Relaxed structures: I4/mcm Mo5Si3(101) on P42/mnm MoO2(100)

1 cell of Mo5Si3(101) on 4 of MoO2(100), with [1-1-1] along [01-2]; the film is strained by +2.0% and +0.2% in the plane and −0.6% along its normal. The learned potential PET-MAD placed the film on the substrate, for up to three pairs of terminations. DFT then relaxed up to 6 Å on each side of the interface, with the rest of the substrate held and the rest of the film rigid, and the same atoms of each slab alone.

The strained slab of I4/mcm Mo5Si3(101) alone (30 Mo and 18 Si atoms), relaxed in r2SCAN+rVV10:
48
Lattice="5.4114 4.912 0 -5.4114 4.912 0 0 0 25.6" pbc="T T F"
Mo -1.333 2.375 6.881
Mo -2.56 7.019 7.337
Si 1.952 6.108 7.467
Si -1.428 4.726 7.598
Mo 3.928 4.522 7.732
Mo -3.855 3.738 7.918
Si 0.591 1.188 8.031
Mo 0.979 3.739 8.072
Mo -0.195 6.765 8.592
Mo -1.538 2.337 9.29
Si 3.086 2.947 9.684
Mo 5.031 4.596 9.943
Mo -2.837 5.351 9.866
Si -0.381 4.596 9.979
Mo 2.137 5.325 10.153
Si 1.635 7.85 10.364
Mo 0.874 2.369 10.721
Mo -0.454 6.795 11.452
Si -1.218 1.311 11.822
Mo -1.725 3.814 12.053
Mo -4.656 4.581 12.157
Si 0.757 4.582 12.156
Mo 3.244 3.823 12.269
Si -2.665 6.235 12.511
Mo 1.969 6.784 12.911
Mo 0.656 2.379 13.573
Si -0.123 7.84 13.97
Mo -0.628 5.34 14.228
Mo -3.543 4.577 14.31
Si 1.878 4.585 14.301
Mo 4.362 5.341 14.426
Si -1.554 2.91 14.661
Mo -2.348 7.281 15.086
Mo 1.747 6.775 15.743
Si 0.948 1.338 16.12
Mo 0.488 3.832 16.307
Mo -2.405 4.532 16.501
Si 3.021 4.593 16.452
Mo 0.057 8.762 16.579
Si -0.462 6.247 16.888
Mo -1.276 1.873 17.286
Mo -2.595 7.346 17.78
Mo 1.532 5.178 18.309
Si 1.991 7.764 18.292
Mo -4.31 5.272 18.518
Mo -1.303 4.546 18.598
Si 4.056 4.564 18.703
Si 0.543 2.862 18.827

The interface (50 Mo, 40 O and 18 Si atoms), relaxed in r2SCAN+rVV10:
108
Lattice="5.4114 4.912 0 -5.4114 4.912 0 0 0 38.4" pbc="T T F"
O -4.064 5.083 6.85
O -1.359 5.083 6.85
O 1.347 5.083 6.85
O 4.053 5.083 6.85
Mo -0.004 0.019 8.191
Mo -2.71 4.931 8.191
Mo -0.004 4.931 8.191
Mo 2.702 4.931 8.191
O -4.06 3.776 9.063
O -1.354 3.776 9.063
O 1.351 3.776 9.063
O 4.057 3.776 9.063
O 0.001 1.397 9.434
O -2.705 6.309 9.434
O 0.001 6.309 9.434
O 2.706 6.309 9.434
Mo -1.354 2.443 10.607
Mo 1.352 2.443 10.607
Mo -1.354 7.355 10.607
Mo 1.352 7.355 10.607
O -2.707 3.531 11.61
O -0.001 3.531 11.61
O 2.705 3.531 11.61
O -0.001 8.443 11.61
O -4.058 5.98 11.932
O -1.353 5.98 11.932
O 1.353 5.98 11.932
O 4.059 5.98 11.932
Mo 0 0 13.023
Mo -2.706 4.912 13.023
Mo 0 4.912 13.023
Mo 2.706 4.912 13.023
O -4.075 3.8 14.001
O -1.337 3.802 14.015
O 1.335 3.799 13.991
O 4.085 3.801 14.013
O 0.004 1.328 14.395
O -0.008 6.233 14.402
O -2.699 6.323 14.455
O 2.703 6.311 14.461
Mo 1.24 2.497 15.444
Mo 1.226 7.399 15.436
Mo -1.225 2.435 15.506
Mo -1.237 7.363 15.511
O 2.731 3.572 16.282
O -2.707 3.535 16.36
O -0.012 3.711 16.407
O 0.037 8.614 16.436
O 4.141 6.019 16.943
O -4.037 6.121 16.899
O 1.3 6.096 16.933
O -1.345 6.017 16.961
Mo -5.212 4.902 17.94
Mo -2.804 4.861 17.86
Mo 2.575 4.956 17.893
Mo 0.102 4.874 17.978
O 1.438 3.464 18.529
O 4.073 3.773 18.622
O -1.408 3.528 18.662
O 1.429 8.308 18.695
Mo 2.933 6.92 19.784
Si 4.015 4.578 20.17
Mo -1.421 4.805 20.247
Si -3.278 6.488 20.257
Mo 1.483 4.078 20.419
Mo -4.294 4.079 20.578
Si 0.593 6.439 20.812
Mo -0.225 1.952 21.155
Mo -1.458 7.541 21.888
Si -2.301 3.175 22.161
Mo -0.325 4.755 22.536
Mo 2.638 5.601 22.482
Si 5.074 4.801 22.566
Mo -3.219 5.536 22.74
Si 1.688 3.131 22.915
Mo 0.927 7.497 23.305
Mo -0.415 2.07 24.015
Si -1.193 6.406 24.369
Mo 3.727 3.976 24.64
Si -4.625 4.773 24.734
Mo 0.797 4.778 24.721
Mo -2.117 3.999 24.845
Si 2.782 6.43 25.087
Mo 2.004 2.067 25.486
Mo 0.691 7.486 26.149
Si -0.088 3.124 26.545
Mo -0.585 0.624 26.791
Si -3.491 4.779 26.874
Mo 1.907 4.764 26.893
Mo -1.007 5.54 27.008
Si -1.499 8.034 27.266
Mo -2.311 2.563 27.655
Mo 1.817 2.057 28.282
Si 0.989 6.439 28.691
Mo 0.514 8.959 28.881
Si -2.357 4.771 29.036
Mo 3.018 4.759 29.115
Mo 0.095 4.022 29.188
Si -0.433 1.517 29.3
Mo -1.215 6.966 29.873
Mo -2.546 2.621 30.445
Mo -3.842 5.517 30.875
Si 2.199 3.145 31.023
Mo 1.082 5.47 31.137
Mo 4.175 4.926 31.251
Si -1.383 4.835 31.384
Si 0.561 8.062 31.398
Mo -0.193 2.573 31.59

The strained slab of I4/mcm Mo5Si3(101) alone (30 Mo and 18 Si atoms), relaxed in r2SCAN+rVV10:
48
Lattice="5.4114 4.912 0 -5.4114 4.912 0 0 0 25.6" pbc="T T F"
Mo 2.987 7.097 6.975
Si 4.026 4.75 7.226
Si -3.245 6.431 7.159
Mo -1.422 4.645 7.29
Mo 1.541 4.043 7.51
Si 0.608 6.465 7.633
Mo -4.288 4.117 7.721
Mo -0.165 2.025 8.149
Mo -1.45 7.513 8.777
Si -2.259 3.197 9.262
Mo 2.617 5.629 9.448
Mo -0.296 4.814 9.457
Si 5.039 4.795 9.565
Mo -3.219 5.545 9.698
Si 1.713 3.15 9.921
Mo 0.936 7.478 10.3
Mo -0.388 2.088 11.001
Si -1.198 6.43 11.322
Mo 3.721 3.983 11.622
Si -4.619 4.777 11.713
Mo 0.789 4.792 11.701
Mo -2.104 4.026 11.842
Si 2.785 6.443 12.069
Mo 2.008 2.079 12.469
Mo 0.695 7.499 13.132
Si -0.085 3.136 13.528
Mo -0.582 0.636 13.774
Si -3.487 4.791 13.857
Mo 1.911 4.777 13.876
Mo -1.004 5.553 13.991
Si -1.495 8.046 14.248
Mo -2.307 2.575 14.638
Mo 1.82 2.069 15.265
Si 0.992 6.452 15.674
Mo 0.518 8.972 15.864
Si -2.353 4.784 16.019
Mo 3.021 4.772 16.098
Mo 0.098 4.034 16.171
Si -0.43 1.53 16.283
Mo -1.212 6.979 16.856
Mo -2.542 2.634 17.428
Mo -3.839 5.529 17.857
Si 2.203 3.157 18.006
Mo 1.085 5.483 18.12
Mo 4.178 4.939 18.234
Si -1.379 4.847 18.367
Si 0.565 8.075 18.381
Mo -0.189 2.586 18.573

The interface (50 Mo, 40 O and 18 Si atoms), relaxed in r2SCAN+rVV10:
108
Lattice="5.4114 4.912 0 -5.4114 4.912 0 0 0 38.4" pbc="T T F"
O -4.064 5.083 6.513
O -1.359 5.083 6.513
O 1.347 5.083 6.513
O 4.053 5.083 6.513
Mo -0.004 0.019 7.854
Mo -2.71 4.931 7.854
Mo -0.004 4.931 7.854
Mo 2.702 4.931 7.854
O -4.06 3.776 8.726
O -1.354 3.776 8.726
O 1.351 3.776 8.726
O 4.057 3.776 8.726
O 0.001 1.397 9.097
O -2.705 6.309 9.097
O 0.001 6.309 9.097
O 2.706 6.309 9.097
Mo -1.354 2.443 10.27
Mo 1.352 2.443 10.27
Mo -1.354 7.355 10.27
Mo 1.352 7.355 10.27
O -2.707 3.531 11.273
O -0.001 3.531 11.273
O 2.705 3.531 11.273
O -0.001 8.443 11.273
O -4.058 5.98 11.595
O -1.353 5.98 11.595
O 1.353 5.98 11.595
O 4.059 5.98 11.595
Mo 0 0 12.686
Mo -2.706 4.912 12.686
Mo 0 4.912 12.686
Mo 2.706 4.912 12.686
O 1.335 3.773 13.647
O -4.077 3.813 13.675
O -1.331 3.794 13.678
O 4.086 3.79 13.696
O -0.032 1.307 14.074
O 0.018 6.233 14.084
O -2.685 6.299 14.147
O 2.697 6.331 14.164
Mo 1.196 2.459 15.084
Mo 1.235 7.46 15.111
Mo -1.232 2.488 15.163
Mo -1.191 7.34 15.16
O 2.695 3.566 15.926
O -2.703 3.591 16.013
O 0.021 3.731 16.049
O -0.018 8.615 16.192
O -4.006 6.11 16.602
O 1.374 6.182 16.63
O -1.273 6.033 16.717
O 4.127 6.07 16.706
Mo 2.598 4.841 17.222
Mo -2.76 4.855 17.605
Mo 0.206 4.915 17.669
Mo -5.161 4.97 17.669
O 1.459 3.425 18.144
O -1.268 3.664 18.288
O 1.41 8.347 18.341
O 3.836 4.314 18.602
Si -2.981 6.324 19.945
Mo -1.187 4.646 19.992
Mo 1.659 3.808 20.055
Mo -4.107 3.954 20.237
Si 4.339 4.699 20.163
Si 0.863 6.287 20.457
Mo 0.155 1.88 21.01
Mo -1.168 7.413 21.576
Si -2.018 3.016 21.789
Mo -0.029 4.64 22.235
Mo 2.933 5.415 22.155
Si -0.004 9.572 22.344
Mo -2.926 5.4 22.44
Si 2.006 2.999 22.663
Mo 1.236 7.357 22.979
Mo -0.119 1.962 23.771
Si -0.899 6.293 24.064
Mo 4.03 3.862 24.345
Mo 1.091 4.665 24.427
Mo -1.827 3.867 24.54
Si -4.31 4.644 24.462
Si 3.081 6.28 24.801
Mo -3.103 6.851 25.194
Mo 0.995 7.358 25.857
Si 0.215 2.995 26.253
Mo -0.281 0.495 26.499
Si -3.206 4.649 26.609
Mo 2.207 4.646 26.607
Mo -0.717 5.41 26.717
Si -1.214 7.923 26.93
Mo -1.999 2.442 27.349
Mo 2.12 1.932 27.982
Si 1.312 6.314 28.394
Mo 0.812 8.837 28.624
Mo 3.336 4.637 28.82
Si -2.074 4.651 28.766
Mo 0.396 3.927 28.908
Si -0.106 1.404 29.036
Mo -0.921 6.91 29.489
Mo -2.225 2.445 30.125
Mo -3.478 5.529 30.654
Si 2.414 3.176 30.76
Mo 1.308 5.46 30.897
Mo 4.515 4.713 30.984
Si -1.081 4.553 31.102
Si 1.036 8.036 31.274
Mo 0.142 2.342 31.381
Mo -1.095 6.883 31.908

The strained slab of I4/mcm Mo5Si3(101) alone (30 Mo and 18 Si atoms), relaxed in r2SCAN+rVV10:
48
Lattice="5.4114 4.912 0 -5.4114 4.912 0 0 0 25.6" pbc="T T F"
Si -3.031 6.375 6.763
Si 4.222 4.686 6.944
Mo -1.219 4.628 7.002
Mo 1.754 3.908 7.124
Mo -4.027 4.051 7.332
Si 0.936 6.389 7.302
Mo 0.13 1.839 7.853
Mo -1.216 7.356 8.398
Si -1.995 2.978 8.713
Mo -0.059 4.688 9.068
Mo 2.881 5.417 9.084
Si -0.114 9.543 9.178
Mo -2.98 5.389 9.318
Si 1.97 2.98 9.54
Mo 1.221 7.36 9.848
Mo -0.127 1.937 10.61
Si -0.914 6.29 10.95
Mo 3.997 3.827 11.22
Si -4.351 4.626 11.328
Mo 1.058 4.641 11.316
Mo -1.855 3.876 11.404
Si 3.062 6.277 11.682
Mo -3.142 6.839 12.07
Mo 0.956 7.346 12.733
Si 0.177 2.983 13.129
Mo -0.32 0.484 13.375
Si -3.244 4.637 13.485
Mo 2.168 4.634 13.482
Mo -0.756 5.398 13.592
Si -1.253 7.912 13.805
Mo -2.038 2.43 14.225
Mo 2.082 1.92 14.858
Si 1.274 6.302 15.27
Mo 0.773 8.825 15.499
Si -2.112 4.639 15.642
Mo 3.297 4.625 15.696
Mo 0.357 3.915 15.784
Si -0.145 1.392 15.912
Mo -0.96 6.899 16.364
Mo -2.264 2.433 17.001
Mo -3.516 5.517 17.53
Si 2.375 3.165 17.636
Mo 1.269 5.448 17.773
Mo 4.476 4.701 17.86
Si -1.12 4.541 17.978
Si 0.998 8.024 18.149
Mo 0.103 2.33 18.257
Mo -1.133 6.871 18.784
